Relaxed structures from a DFT study of CH3CH(CH3)NCH adsorbed on Si-terminated CoSi2(111)

They can include metastable forms and reference structures, such as a clean host or a free molecule. Learned potentials proposed many of the starting structures, and made any amorphous part.

A slab (C4Co36H8NSi72), relaxed in rev-vdW-DF2 with the first 54 atoms held:
121
Lattice="11.3475 0 0 -5.6737 9.8272 0 0 0 27.5" pbc="T T F"
Si 0 2.184 6
Si 3.783 2.184 6
Si 7.565 2.184 6
Si -1.891 5.46 6
Si 1.891 5.46 6
Si 5.674 5.46 6
Si -3.782 8.735 6
Si 0 8.735 6
Si 3.783 8.735 6
Co 1.891 1.092 6.772
Co 5.674 1.092 6.772
Co 9.456 1.092 6.772
Co 0 4.368 6.772
Co 3.783 4.368 6.772
Co 7.565 4.368 6.772
Co -1.891 7.643 6.772
Co 1.891 7.643 6.772
Co 5.674 7.643 6.772
Si 0 0 7.544
Si 3.783 0 7.544
Si 7.565 0 7.544
Si -1.891 3.276 7.544
Si 1.891 3.276 7.544
Si 5.674 3.276 7.544
Si -3.783 6.552 7.544
Si 0 6.552 7.544
Si 3.783 6.552 7.544
Si 1.891 1.092 9.088
Si 5.674 1.092 9.088
Si 9.456 1.092 9.088
Si 0 4.368 9.088
Si 3.783 4.368 9.088
Si 7.565 4.368 9.088
Si -1.891 7.643 9.088
Si 1.891 7.643 9.088
Si 5.674 7.643 9.088
Co 0 0 9.861
Co 3.783 0 9.861
Co 7.565 0 9.861
Co -1.891 3.276 9.861
Co 1.891 3.276 9.861
Co 5.674 3.276 9.861
Co -3.783 6.552 9.861
Co 0 6.552 9.861
Co 3.783 6.552 9.861
Si 0 2.184 10.633
Si 3.783 2.184 10.633
Si 7.565 2.184 10.633
Si -1.891 5.46 10.633
Si 1.891 5.46 10.633
Si 5.674 5.46 10.633
Si -3.782 8.735 10.633
Si 0 8.735 10.633
Si 3.783 8.735 10.633
Si -1.868 3.255 12.196
Si 1.927 3.256 12.191
Si 5.703 3.253 12.193
Si -3.753 6.535 12.189
Si 0.029 6.542 12.196
Si 3.812 6.532 12.188
Si -5.642 9.812 12.188
Si -1.857 9.813 12.193
Si 1.92 9.81 12.183
Co 0.033 2.17 12.93
Co 3.809 2.169 12.942
Co -1.866 5.445 12.94
Co 1.92 5.439 12.93
Co 5.703 5.443 12.933
Co -3.754 8.719 12.934
Co 3.812 8.719 12.935
Co 7.585 2.162 12.955
Co 0.028 8.729 12.954
Si 1.914 1.076 13.716
Si 5.69 1.082 13.747
Si 9.479 1.077 13.693
Si 0.023 4.355 13.71
Si 3.808 4.356 13.715
Si 7.586 4.35 13.716
Si -1.866 7.634 13.717
Si 1.915 7.633 13.694
Si 5.701 7.628 13.701
Si 0.025 2.168 15.241
Si 1.918 5.45 15.242
Si 5.698 5.456 15.238
Si -3.769 8.716 15.239
Si 3.834 8.707 15.245
Si 7.564 2.145 15.276
Si 3.794 2.177 15.254
Si -1.868 5.447 15.256
Si 0.03 8.754 15.276
Co 1.91 1.085 16.03
Co 9.48 1.077 15.984
Co 7.587 4.342 16.023
Co 0.028 4.354 16.016
Co 3.798 4.355 16.027
Co -1.86 7.635 16.024
Co 1.915 7.637 15.985
Co 5.708 7.623 16.012
Co 5.643 1.105 16.135
Si -1.86 3.266 16.659
Si 1.895 3.274 16.698
Si 5.691 3.343 16.685
Si -3.758 6.536 16.701
Si 0.026 6.533 16.666
Si 3.799 6.546 16.681
Si -5.662 9.815 16.688
Si -1.943 9.776 16.686
Si 1.982 9.782 16.721
C 5.872 0.99 18.026
N 6.984 0.369 18.377
H 5.239 1.359 18.856
H 3.378 8.627 19.256
H 9.302 1.358 19.466
H 1.82 7.861 19.656
C 7.48 0.212 19.76
C 2.495 8.688 19.913
H 7.902 2.343 19.966
C 8.409 1.377 20.109
H 6.585 0.251 20.407
H 2.837 8.559 20.95
H 8.73 1.3 21.157

A slab (C4Co36H8NSi72), relaxed in rev-vdW-DF2 with the first 54 atoms held:
121
Lattice="11.3475 0 0 -5.6737 9.8272 0 0 0 27.5" pbc="T T F"
Si 0 2.184 6
Si 3.783 2.184 6
Si 7.565 2.184 6
Si -1.891 5.46 6
Si 1.891 5.46 6
Si 5.674 5.46 6
Si -3.782 8.735 6
Si 0 8.735 6
Si 3.783 8.735 6
Co 1.891 1.092 6.772
Co 5.674 1.092 6.772
Co 9.456 1.092 6.772
Co 0 4.368 6.772
Co 3.783 4.368 6.772
Co 7.565 4.368 6.772
Co -1.891 7.643 6.772
Co 1.891 7.643 6.772
Co 5.674 7.643 6.772
Si 0 0 7.544
Si 3.783 0 7.544
Si 7.565 0 7.544
Si -1.891 3.276 7.544
Si 1.891 3.276 7.544
Si 5.674 3.276 7.544
Si -3.783 6.552 7.544
Si 0 6.552 7.544
Si 3.783 6.552 7.544
Si 1.891 1.092 9.088
Si 5.674 1.092 9.088
Si 9.456 1.092 9.088
Si 0 4.368 9.088
Si 3.783 4.368 9.088
Si 7.565 4.368 9.088
Si -1.891 7.643 9.088
Si 1.891 7.643 9.088
Si 5.674 7.643 9.088
Co 0 0 9.861
Co 3.783 0 9.861
Co 7.565 0 9.861
Co -1.891 3.276 9.861
Co 1.891 3.276 9.861
Co 5.674 3.276 9.861
Co -3.783 6.552 9.861
Co 0 6.552 9.861
Co 3.783 6.552 9.861
Si 0 2.184 10.633
Si 3.783 2.184 10.633
Si 7.565 2.184 10.633
Si -1.891 5.46 10.633
Si 1.891 5.46 10.633
Si 5.674 5.46 10.633
Si -3.782 8.735 10.633
Si 0 8.735 10.633
Si 3.783 8.735 10.633
Si -1.862 3.253 12.193
Si 1.914 3.255 12.196
Si 5.709 3.255 12.191
Si -3.754 6.532 12.188
Si 0.029 6.534 12.189
Si 3.811 6.542 12.196
Si -5.645 9.811 12.183
Si -1.86 9.811 12.188
Si 1.926 9.813 12.193
Co 3.814 2.169 12.93
Co 7.591 2.169 12.942
Co -1.863 5.443 12.934
Co 1.916 5.445 12.94
Co 5.702 5.437 12.93
Co -3.754 8.718 12.935
Co 0.029 8.718 12.933
Co 0.019 2.163 12.954
Co 3.811 8.729 12.955
Si 1.912 1.076 13.694
Si 5.696 1.075 13.715
Si 9.473 1.083 13.748
Si 0.02 4.35 13.717
Si 3.804 4.354 13.71
Si 7.59 4.356 13.716
Si -1.864 7.628 13.701
Si 1.917 7.634 13.717
Si 5.697 7.631 13.692
Si 3.803 2.165 15.242
Si 5.7 5.445 15.241
Si -1.868 5.457 15.239
Si -3.733 8.705 15.244
Si 0.015 8.716 15.238
Si -0.002 2.148 15.276
Si 7.576 2.178 15.255
Si 1.913 5.446 15.256
Si 3.815 8.756 15.277
Co 1.908 1.075 15.985
Co 5.692 1.085 16.027
Co 0.022 4.345 16.024
Co 3.807 4.35 16.016
Co 7.58 4.355 16.03
Co -1.857 7.624 16.012
Co 1.924 7.637 16.023
Co 5.698 7.629 15.983
Co 9.429 1.113 16.136
Si -1.873 3.347 16.686
Si 1.919 3.262 16.666
Si 5.677 3.273 16.698
Si -3.767 6.547 16.688
Si 0.025 6.538 16.701
Si 3.806 6.529 16.658
Si -5.589 9.77 16.721
Si -1.879 9.815 16.681
Si 1.841 9.779 16.686
C 9.644 0.969 18.027
N 10.736 0.314 18.377
H 9.009 1.333 18.858
H -3.918 9.073 19.239
H 5.3 7.635 19.467
H 1.693 0.979 19.649
C 5.443 9.782 19.759
C -4.387 9.817 19.903
H 3.77 8.398 19.974
C 4.862 8.412 20.111
H 10.662 0.726 20.407
H -4.105 9.573 20.937
H 5.087 8.166 21.159

A slab (C4Co36H8NSi72), relaxed in rev-vdW-DF2 with the first 54 atoms held:
121
Lattice="11.3475 0 0 -5.6737 9.8272 0 0 0 27.5" pbc="T T F"
Si 0 2.184 6
Si 3.783 2.184 6
Si 7.565 2.184 6
Si -1.891 5.46 6
Si 1.891 5.46 6
Si 5.674 5.46 6
Si -3.782 8.735 6
Si 0 8.735 6
Si 3.783 8.735 6
Co 1.891 1.092 6.772
Co 5.674 1.092 6.772
Co 9.456 1.092 6.772
Co 0 4.368 6.772
Co 3.783 4.368 6.772
Co 7.565 4.368 6.772
Co -1.891 7.643 6.772
Co 1.891 7.643 6.772
Co 5.674 7.643 6.772
Si 0 0 7.544
Si 3.783 0 7.544
Si 7.565 0 7.544
Si -1.891 3.276 7.544
Si 1.891 3.276 7.544
Si 5.674 3.276 7.544
Si -3.783 6.552 7.544
Si 0 6.552 7.544
Si 3.783 6.552 7.544
Si 1.891 1.092 9.088
Si 5.674 1.092 9.088
Si 9.456 1.092 9.088
Si 0 4.368 9.088
Si 3.783 4.368 9.088
Si 7.565 4.368 9.088
Si -1.891 7.643 9.088
Si 1.891 7.643 9.088
Si 5.674 7.643 9.088
Co 0 0 9.861
Co 3.783 0 9.861
Co 7.565 0 9.861
Co -1.891 3.276 9.861
Co 1.891 3.276 9.861
Co 5.674 3.276 9.861
Co -3.783 6.552 9.861
Co 0 6.552 9.861
Co 3.783 6.552 9.861
Si 0 2.184 10.633
Si 3.783 2.184 10.633
Si 7.565 2.184 10.633
Si -1.891 5.46 10.633
Si 1.891 5.46 10.633
Si 5.674 5.46 10.633
Si -3.782 8.735 10.633
Si 0 8.735 10.633
Si 3.783 8.735 10.633
Si -1.862 3.253 12.193
Si 1.914 3.255 12.196
Si 5.709 3.256 12.191
Si -3.753 6.532 12.188
Si 0.03 6.535 12.189
Si 3.811 6.542 12.196
Si -5.645 9.81 12.183
Si -1.86 9.812 12.188
Si 1.925 9.813 12.193
Co 3.815 2.17 12.93
Co 7.591 2.169 12.942
Co -1.862 5.443 12.933
Co 1.916 5.445 12.94
Co 5.702 5.439 12.93
Co -3.754 8.719 12.935
Co 0.028 8.719 12.934
Co 0.02 2.162 12.955
Co 3.81 8.729 12.954
Si 1.913 1.077 13.694
Si 5.696 1.076 13.717
Si 9.472 1.082 13.747
Si 0.021 4.35 13.717
Si 3.805 4.355 13.71
Si 7.59 4.356 13.715
Si -1.865 7.628 13.701
Si 1.916 7.634 13.717
Si 5.697 7.633 13.694
Si 3.807 2.167 15.241
Si -1.868 5.456 15.238
Si 5.7 5.45 15.242
Si -3.732 8.707 15.245
Si 0.013 8.716 15.239
Si -0.002 2.145 15.276
Si 7.575 2.177 15.254
Si 1.913 5.446 15.256
Si 3.812 8.754 15.276
Co 1.915 1.077 15.985
Co 5.692 1.085 16.03
Co 0.021 4.342 16.023
Co 3.81 4.354 16.017
Co 7.58 4.354 16.027
Co -1.857 7.623 16.012
Co 1.921 7.635 16.024
Co 5.697 7.637 15.985
Co 9.424 1.105 16.134
Si -1.875 3.343 16.685
Si 1.922 3.266 16.659
Si 5.677 3.274 16.698
Si -3.767 6.546 16.681
Si 0.024 6.535 16.701
Si 3.808 6.533 16.666
Si -5.584 9.782 16.722
Si -1.88 9.815 16.688
Si 1.838 9.776 16.686
C 9.652 0.99 18.026
N 10.764 0.369 18.377
H 9.018 1.358 18.855
H -4.184 8.635 19.256
H 1.727 1.367 19.471
H 5.608 7.86 19.652
C -0.089 0.211 19.761
C 6.279 8.691 19.912
H 0.323 2.344 19.97
C 0.833 1.38 20.112
H 10.362 0.245 20.406
H -4.727 8.561 20.949
H 1.154 1.303 21.161

A slab (C4Co36H8NSi72), relaxed in rev-vdW-DF2 with the first 54 atoms held:
121
Lattice="11.3475 0 0 -5.6737 9.8272 0 0 0 27.5" pbc="T T F"
Si 0 2.184 6
Si 3.783 2.184 6
Si 7.565 2.184 6
Si -1.891 5.46 6
Si 1.891 5.46 6
Si 5.674 5.46 6
Si -3.782 8.735 6
Si 0 8.735 6
Si 3.783 8.735 6
Co 1.891 1.092 6.772
Co 5.674 1.092 6.772
Co 9.456 1.092 6.772
Co 0 4.368 6.772
Co 3.783 4.368 6.772
Co 7.565 4.368 6.772
Co -1.891 7.643 6.772
Co 1.891 7.643 6.772
Co 5.674 7.643 6.772
Si 0 0 7.544
Si 3.783 0 7.544
Si 7.565 0 7.544
Si -1.891 3.276 7.544
Si 1.891 3.276 7.544
Si 5.674 3.276 7.544
Si -3.783 6.552 7.544
Si 0 6.552 7.544
Si 3.783 6.552 7.544
Si 1.891 1.092 9.088
Si 5.674 1.092 9.088
Si 9.456 1.092 9.088
Si 0 4.368 9.088
Si 3.783 4.368 9.088
Si 7.565 4.368 9.088
Si -1.891 7.643 9.088
Si 1.891 7.643 9.088
Si 5.674 7.643 9.088
Co 0 0 9.861
Co 3.783 0 9.861
Co 7.565 0 9.861
Co -1.891 3.276 9.861
Co 1.891 3.276 9.861
Co 5.674 3.276 9.861
Co -3.783 6.552 9.861
Co 0 6.552 9.861
Co 3.783 6.552 9.861
Si 0 2.184 10.633
Si 3.783 2.184 10.633
Si 7.565 2.184 10.633
Si -1.891 5.46 10.633
Si 1.891 5.46 10.633
Si 5.674 5.46 10.633
Si -3.782 8.735 10.633
Si 0 8.735 10.633
Si 3.783 8.735 10.633
Si 3.809 0.006 12.193
Si -1.862 3.261 12.189
Si 1.92 3.269 12.184
Si 5.7 3.269 12.187
Si -3.756 6.525 12.193
Si 0.027 6.527 12.196
Si 3.808 6.533 12.193
Si -5.641 9.81 12.186
Si 1.913 9.811 12.188
Co 0.033 2.172 12.937
Co 7.587 2.172 12.928
Co -1.868 5.436 12.944
Co 5.694 5.446 12.943
Co -3.75 8.714 12.931
Co 0.016 8.719 12.932
Co 3.807 8.725 12.927
Co 3.807 2.201 12.97
Co 1.92 5.442 12.957
Si 1.914 1.075 13.686
Si 5.692 1.082 13.689
Si 9.476 1.085 13.695
Si 0.023 4.349 13.727
Si 7.577 4.348 13.726
Si -1.871 7.619 13.714
Si 1.908 7.632 13.703
Si 5.695 7.634 13.709
Si 3.804 4.381 13.772
Si -0.012 2.144 15.238
Si 7.606 2.142 15.229
Si 5.713 5.453 15.244
Si -3.752 8.713 15.245
Si -0.001 8.718 15.243
Si 3.799 8.743 15.225
Si 3.79 2.216 15.271
Si -1.872 5.399 15.265
Si 1.9 5.439 15.27
Co 1.911 1.07 15.975
Co 5.67 1.076 15.983
Co 9.469 1.068 16.009
Co 0.047 4.311 16.038
Co 7.544 4.313 16.043
Co -1.875 7.593 16.02
Co 1.877 7.643 16.005
Co 5.714 7.631 16.02
Co 3.822 4.504 16.147
Si 3.781 6.717 16.643
Si 5.677 3.185 16.717
Si 9.463 3.258 16.711
Si -3.756 6.521 16.69
Si 0.008 6.519 16.693
Si -5.656 9.811 16.678
Si -1.882 9.789 16.654
Si 1.883 9.818 16.678
Si 1.908 3.179 16.768
N 4.514 3.842 18.05
C 3.141 3.923 17.98
H 6.04 5.142 18.64
H 2.695 4.6 18.719
C 5.256 4.557 19.155
H 6.601 2.854 19.399
H 3.903 6.266 19.397
C 5.934 3.483 20.008
C 4.417 5.502 19.999
H 5.183 2.833 20.483
H 3.675 4.967 20.611
H 5.094 6.034 20.683
H 6.538 3.958 20.794

A slab (C4Co36H8NSi72), relaxed in rev-vdW-DF2 with the first 54 atoms held:
121
Lattice="11.3475 0 0 -5.6737 9.8272 0 0 0 27.5" pbc="T T F"
Si 0 2.184 6
Si 3.783 2.184 6
Si 7.565 2.184 6
Si -1.891 5.46 6
Si 1.891 5.46 6
Si 5.674 5.46 6
Si -3.782 8.735 6
Si 0 8.735 6
Si 3.783 8.735 6
Co 1.891 1.092 6.772
Co 5.674 1.092 6.772
Co 9.456 1.092 6.772
Co 0 4.368 6.772
Co 3.783 4.368 6.772
Co 7.565 4.368 6.772
Co -1.891 7.643 6.772
Co 1.891 7.643 6.772
Co 5.674 7.643 6.772
Si 0 0 7.544
Si 3.783 0 7.544
Si 7.565 0 7.544
Si -1.891 3.276 7.544
Si 1.891 3.276 7.544
Si 5.674 3.276 7.544
Si -3.783 6.552 7.544
Si 0 6.552 7.544
Si 3.783 6.552 7.544
Si 1.891 1.092 9.088
Si 5.674 1.092 9.088
Si 9.456 1.092 9.088
Si 0 4.368 9.088
Si 3.783 4.368 9.088
Si 7.565 4.368 9.088
Si -1.891 7.643 9.088
Si 1.891 7.643 9.088
Si 5.674 7.643 9.088
Co 0 0 9.861
Co 3.783 0 9.861
Co 7.565 0 9.861
Co -1.891 3.276 9.861
Co 1.891 3.276 9.861
Co 5.674 3.276 9.861
Co -3.783 6.552 9.861
Co 0 6.552 9.861
Co 3.783 6.552 9.861
Si 0 2.184 10.633
Si 3.783 2.184 10.633
Si 7.565 2.184 10.633
Si -1.891 5.46 10.633
Si 1.891 5.46 10.633
Si 5.674 5.46 10.633
Si -3.782 8.735 10.633
Si 0 8.735 10.633
Si 3.783 8.735 10.633
Si -1.862 3.255 12.188
Si 1.921 3.258 12.19
Si 5.702 3.266 12.196
Si -3.754 6.534 12.183
Si 0.032 6.536 12.188
Si 3.816 6.537 12.193
Si -5.645 9.804 12.193
Si -1.869 9.806 12.196
Si 1.925 9.806 12.191
Co 0.028 2.167 12.934
Co 3.807 2.168 12.941
Co 7.593 2.162 12.93
Co -1.862 5.442 12.934
Co 1.92 5.442 12.934
Co 0.032 8.721 12.93
Co 3.806 8.72 12.941
Co 5.702 5.453 12.954
Co -3.764 8.713 12.955
Si 1.912 1.074 13.718
Si 5.696 1.078 13.711
Si 9.481 1.08 13.717
Si 0.027 4.351 13.701
Si 3.808 4.357 13.717
Si 7.589 4.355 13.691
Si -1.87 7.628 13.693
Si 1.913 7.626 13.717
Si 5.688 7.634 13.746
Si 0.023 2.179 15.24
Si 7.591 2.169 15.241
Si -1.838 5.427 15.243
Si 1.906 5.44 15.24
Si 0.024 8.717 15.242
Si 3.805 2.169 15.257
Si 5.704 5.478 15.274
Si -3.785 8.699 15.275
Si 3.79 8.729 15.254
Co 1.914 1.066 16.026
Co 5.699 1.075 16.017
Co 9.471 1.079 16.03
Co 0.036 4.346 16.012
Co 3.815 4.359 16.025
Co 7.59 4.353 15.981
Co -1.868 7.627 15.983
Co 1.909 7.634 16.03
Co 5.638 7.663 16.132
Si 0.017 0.068 16.689
Si -1.877 3.273 16.689
Si 1.917 3.26 16.701
Si 5.7 3.254 16.664
Si -3.696 6.499 16.689
Si 0.009 6.539 16.69
Si 3.731 6.5 16.688
Si -1.861 9.812 16.666
Si 1.894 9.824 16.7
C 5.875 7.518 18.024
N 6.986 6.874 18.338
H 5.246 7.875 18.859
H -2.891 6.055 19.519
C 7.489 6.558 19.693
H 6.396 4.68 19.783
H -2.938 8.512 19.939
C 6.54 5.585 20.391
C -3.618 7.842 20.484
H 5.557 6.049 20.561
H -4.562 8.377 20.667
H 6.952 5.29 21.367
H -3.169 7.604 21.459
